Relaxed crystal structures

DyMg3Ni8 (R3m), relaxed in r2SCAN:
{"group": "R3m", "cell": {"a": 4.829, "c": 23.786}, "sites": [["Dy", "3a", 0, 0, 0], ["Mg", "3a", 0, 0, 0.1281], ["Mg", "3a", 0, 0, 0.4974], ["Mg", "3a", 0, 0, 0.6179], ["Ni", "3a", 0, 0, 0.3111], ["Ni", "3a", 0, 0, 0.8118], ["Ni", "9b", 0.1666, 0.8334, 0.3966], ["Ni", "9b", 0.1679, 0.8321, 0.8937]]}

DyMgNi4H6 (F-43m), relaxed in r2SCAN:
{"group": "F-43m", "cell": {"a": 7.441}, "sites": [["Dy", "4a", 0, 0, 0], ["Mg", "4c", 0.25, 0.25, 0.25], ["Ni", "16e", 0.6163, 0.6163, 0.6163], ["H", "24g", 0.9876, 0.25, 0.25]]}

Dy2Ni3P3O (P4/nmm), relaxed in r2SCAN:
{"group": "P4/nmm", "origin": 2, "cell": {"a": 3.843, "c": 17.3}, "sites": [["O", "2a", 0.75, 0.25, 0], ["Dy", "2c", 0.25, 0.25, 0.0648], ["P", "2c", 0.25, 0.25, 0.8369], ["Ni", "4f", 0.75, 0.25, 0.2298], ["P", "2c", 0.25, 0.25, 0.297], ["Dy", "2c", 0.25, 0.25, 0.6361], ["P", "2c", 0.25, 0.25, 0.432], ["Ni", "2b", 0.75, 0.25, 0.5]]}

CaDyNi3P3O (P4/nmm), relaxed in r2SCAN:
{"group": "P4/nmm", "origin": 2, "cell": {"a": 3.873, "c": 17.246}, "sites": [["O", "2a", 0.75, 0.25, 0], ["Dy", "2c", 0.25, 0.25, 0.0642], ["P", "2c", 0.25, 0.25, 0.8373], ["Ni", "4f", 0.75, 0.25, 0.2277], ["P", "2c", 0.25, 0.25, 0.2946], ["Ca", "2c", 0.25, 0.25, 0.636], ["P", "2c", 0.25, 0.25, 0.4331], ["Ni", "2b", 0.75, 0.25, 0.5]]}

DyYNi3P3O (P4/nmm), relaxed in r2SCAN:
{"group": "P4/nmm", "origin": 2, "cell": {"a": 3.847, "c": 17.328}, "sites": [["O", "2a", 0.75, 0.25, 0], ["Dy", "2c", 0.25, 0.25, 0.0646], ["P", "2c", 0.25, 0.25, 0.8373], ["Ni", "4f", 0.75, 0.25, 0.2291], ["P", "2c", 0.25, 0.25, 0.2962], ["Y", "2c", 0.25, 0.25, 0.6364], ["P", "2c", 0.25, 0.25, 0.432], ["Ni", "2b", 0.75, 0.25, 0.5]]}

DyLuNi3P3O (P4/nmm), relaxed in r2SCAN:
{"group": "P4/nmm", "origin": 2, "cell": {"a": 3.823, "c": 17.168}, "sites": [["O", "2a", 0.75, 0.25, 0], ["Lu", "2c", 0.25, 0.25, 0.0626], ["P", "2c", 0.25, 0.25, 0.8412], ["Ni", "4f", 0.75, 0.25, 0.2262], ["P", "2c", 0.25, 0.25, 0.2948], ["Dy", "2c", 0.25, 0.25, 0.6379], ["P", "2c", 0.25, 0.25, 0.4309], ["Ni", "2b", 0.75, 0.25, 0.5]]}

LaDyNi3P3O (P4/nmm), relaxed in r2SCAN:
{"group": "P4/nmm", "origin": 2, "cell": {"a": 3.901, "c": 17.822}, "sites": [["O", "2a", 0.75, 0.25, 0], ["La", "2c", 0.25, 0.25, 0.0728], ["P", "2c", 0.25, 0.25, 0.8222], ["Ni", "4f", 0.75, 0.25, 0.2418], ["P", "2c", 0.25, 0.25, 0.3045], ["Dy", "2c", 0.25, 0.25, 0.63], ["P", "2c", 0.25, 0.25, 0.4356], ["Ni", "2b", 0.75, 0.25, 0.5]]}

DyThNi3P3O (P4/nmm), relaxed in r2SCAN:
{"group": "P4/nmm", "origin": 2, "cell": {"a": 3.866, "c": 17.388}, "sites": [["O", "2a", 0.75, 0.25, 0], ["Th", "2c", 0.25, 0.25, 0.0799], ["P", "2c", 0.25, 0.25, 0.8356], ["Ni", "4f", 0.75, 0.25, 0.2343], ["P", "2c", 0.25, 0.25, 0.2998], ["Dy", "2c", 0.25, 0.25, 0.6349], ["P", "2c", 0.25, 0.25, 0.432], ["Ni", "2b", 0.75, 0.25, 0.5]]}

CaDy3Ni6P6O2 (P4mm), relaxed in r2SCAN:
{"group": "P4mm", "cell": {"a": 3.861, "c": 17.246}, "sites": [["O", "2c", 0.5, 0, 0], ["Dy", "1a", 0, 0, 0.0646], ["Dy", "1b", 0.5, 0.5, 0.9356], ["P", "1b", 0.5, 0.5, 0.163], ["P", "1a", 0, 0, 0.8372], ["Ni", "2c", 0.5, 0, 0.2288], ["P", "1a", 0, 0, 0.2956], ["Dy", "1b", 0.5, 0.5, 0.3631], ["P", "1a", 0, 0, 0.4306], ["Ni", "2c", 0.5, 0, 0.4979], ["P", "1b", 0.5, 0.5, 0.5652], ["Ca", "1a", 0, 0, 0.6344], ["P", "1b", 0.5, 0.5, 0.7047], ["Ni", "2c", 0.5, 0, 0.7715]]}

CaDy3Ni6P6O2 (P4mm), relaxed in LDA:
{"group": "P4mm", "cell": {"a": 3.801, "c": 16.896}, "sites": [["O", "2c", 0.5, 0, 0], ["Dy", "1a", 0, 0, 0.0655], ["Dy", "1b", 0.5, 0.5, 0.9347], ["P", "1b", 0.5, 0.5, 0.1606], ["P", "1a", 0, 0, 0.8395], ["Ni", "2c", 0.5, 0, 0.2275], ["P", "1a", 0, 0, 0.2951], ["Dy", "1b", 0.5, 0.5, 0.3629], ["P", "1a", 0, 0, 0.4307], ["Ni", "2c", 0.5, 0, 0.4987], ["P", "1b", 0.5, 0.5, 0.5669], ["Ca", "1a", 0, 0, 0.6353], ["P", "1b", 0.5, 0.5, 0.7049], ["Ni", "2c", 0.5, 0, 0.7727]]}

NdDyNi3P3O (P4/nmm), relaxed in revTPSS:
{"group": "P4/nmm", "origin": 2, "cell": {"a": 3.864, "c": 17.459}, "sites": [["O", "2a", 0.75, 0.25, 0], ["Nd", "2c", 0.25, 0.25, 0.0717], ["P", "2c", 0.25, 0.25, 0.8295], ["Ni", "4f", 0.75, 0.25, 0.2367], ["P", "2c", 0.25, 0.25, 0.3017], ["Dy", "2c", 0.25, 0.25, 0.6328], ["P", "2c", 0.25, 0.25, 0.434], ["Ni", "2b", 0.75, 0.25, 0.5]]}

DyErNi3P3O (P4/nmm), relaxed in r2SCAN:
{"group": "P4/nmm", "origin": 2, "cell": {"a": 3.832, "c": 17.23}, "sites": [["O", "2a", 0.75, 0.25, 0], ["Er", "2c", 0.25, 0.25, 0.0632], ["P", "2c", 0.25, 0.25, 0.8393], ["Ni", "4f", 0.75, 0.25, 0.2278], ["P", "2c", 0.25, 0.25, 0.2958], ["Dy", "2c", 0.25, 0.25, 0.6371], ["P", "2c", 0.25, 0.25, 0.4314], ["Ni", "2b", 0.75, 0.25, 0.5]]}

CaDy3Ni6P6O2 (Pmma), relaxed in r2SCAN:
{"group": "Pmma", "cell": {"a": 5.458, "b": 5.461, "c": 17.238}, "sites": [["O", "4g", 0, 0.2497, 0], ["Dy", "2e", 0.25, 0, 0.0646], ["Dy", "2f", 0.25, 0.5, 0.9356], ["P", "2e", 0.25, 0, 0.8359], ["P", "2f", 0.25, 0.5, 0.1619], ["Ni", "8l", 0.002, 0.2513, 0.229], ["P", "2e", 0.25, 0, 0.2964], ["P", "2f", 0.25, 0.5, 0.7044], ["Ca", "2e", 0.25, 0, 0.6356], ["Dy", "2f", 0.25, 0.5, 0.3648], ["P", "2e", 0.25, 0, 0.433], ["P", "2f", 0.25, 0.5, 0.568], ["Ni", "4h", 0, 0.2528, 0.5]]}

CaDy3Ni6P6O2 (P4mm), relaxed in r2SCAN:
{"group": "P4mm", "cell": {"a": 3.916, "c": 16.864}, "sites": [["O", "2c", 0.5, 0, 0], ["Dy", "1a", 0, 0, 0.0645], ["Dy", "1b", 0.5, 0.5, 0.9355], ["P", "1b", 0.5, 0.5, 0.1659], ["P", "1a", 0, 0, 0.8342], ["Ni", "2c", 0.5, 0, 0.2292], ["P", "1a", 0, 0, 0.299], ["Dy", "1b", 0.5, 0.5, 0.3644], ["Ni", "1a", 0, 0, 0.4318], ["P", "2c", 0.5, 0, 0.4984], ["Ni", "1b", 0.5, 0.5, 0.5632], ["Ca", "1a", 0, 0, 0.6335], ["P", "1b", 0.5, 0.5, 0.6996], ["Ni", "2c", 0.5, 0, 0.771]]}
